Relaxed surfaces of K2Mg3Mo6O16 (P-3m1)

Miller indices refer to the conventional cell with roughly a = 5.8 Å, c = 11.7 Å. A slab's termination, or an adsorbate's site, needn't be the most stable one. Unless it was free, the lattice is the bulk crystal's, which may come from another functional.

A (10-10) slab (6 K, 9 Mg, 18 Mo and 48 O atoms), relaxed in r2SCAN with the first 34 atoms held:
81
Lattice="5.8021 0 0 0 11.7 0 0 0 30.5684" pbc="T T F"
O 1.574 1.422 12.039
O 4.228 1.422 12.039
O 0 7.918 12.739
Mg 2.901 0 12.805
O 2.901 3.574 12.805
O 2.901 8.126 12.805
O 0 3.782 12.871
O 1.574 10.278 13.571
O 4.228 10.278 13.571
Mo 1.272 2.603 13.745
Mo 4.53 2.603 13.745
O 2.901 1.422 14.337
O 0 1.137 14.48
K 0 5.993 14.48
Mg 0 10.887 14.48
Mo 2.901 9.097 14.686
O 1.393 3.782 15.284
O 4.409 3.782 15.284
O 1.508 7.918 15.35
O 4.295 7.918 15.35
Mo 0 2.603 15.948
Mg 2.901 0.813 16.155
K 2.901 5.707 16.155
O 2.901 10.563 16.155
O 0 10.278 16.297
Mo 1.629 9.097 16.889
Mo 4.173 9.097 16.889
O 1.327 1.422 17.063
O 4.475 1.422 17.063
Mg 0 0 17.829
O 0 3.574 17.829
O 2.901 7.918 17.764
O 0 8.126 17.829
O 2.901 3.782 17.895
O 0 2.175 7.383
O 2.901 3.593 7.709
Mg 0 0.077 8.041
O 0 7.621 8.212
K 2.901 6.692 8.427
O 1.244 10.332 8.405
O 4.558 10.332 8.405
Mo 1.62 2.503 8.732
Mo 4.182 2.503 8.732
Mo 0 9.031 9.208
O 2.901 1.038 9.397
Mg 2.901 10.509 9.4
O 0 1.4 9.543
O 1.535 3.751 10.131
O 4.267 3.751 10.131
O 1.63 8.44 10.155
O 4.172 8.44 10.155
Mo 2.901 2.528 10.929
O 0 10.515 11.024
K 0 5.664 11.052
Mg 0 0.696 11.269
O 2.901 10.384 11.341
Mo 1.259 9.129 11.905
Mo 4.543 9.129 11.905
O 1.342 10.256 18.6
O 4.46 10.256 18.6
Mo 1.623 2.628 18.8
Mo 4.179 2.628 18.8
O 0 1.4 19.392
K 2.901 5.889 19.445
O 2.901 1.12 19.546
Mg 2.901 10.898 19.556
Mo 0 9.073 19.689
O 1.53 3.759 20.317
O 4.272 3.759 20.317
O 1.361 7.703 20.423
O 4.441 7.703 20.423
Mo 2.901 2.374 21.095
O 0 10.535 21.234
Mg 0 0.87 21.308
O 2.901 10.256 21.419
K 0 5.326 21.664
Mo 1.386 9.016 21.707
Mo 4.416 9.016 21.707
O 1.543 1.684 22.068
O 4.259 1.684 22.068
O 0 8.459 22.966
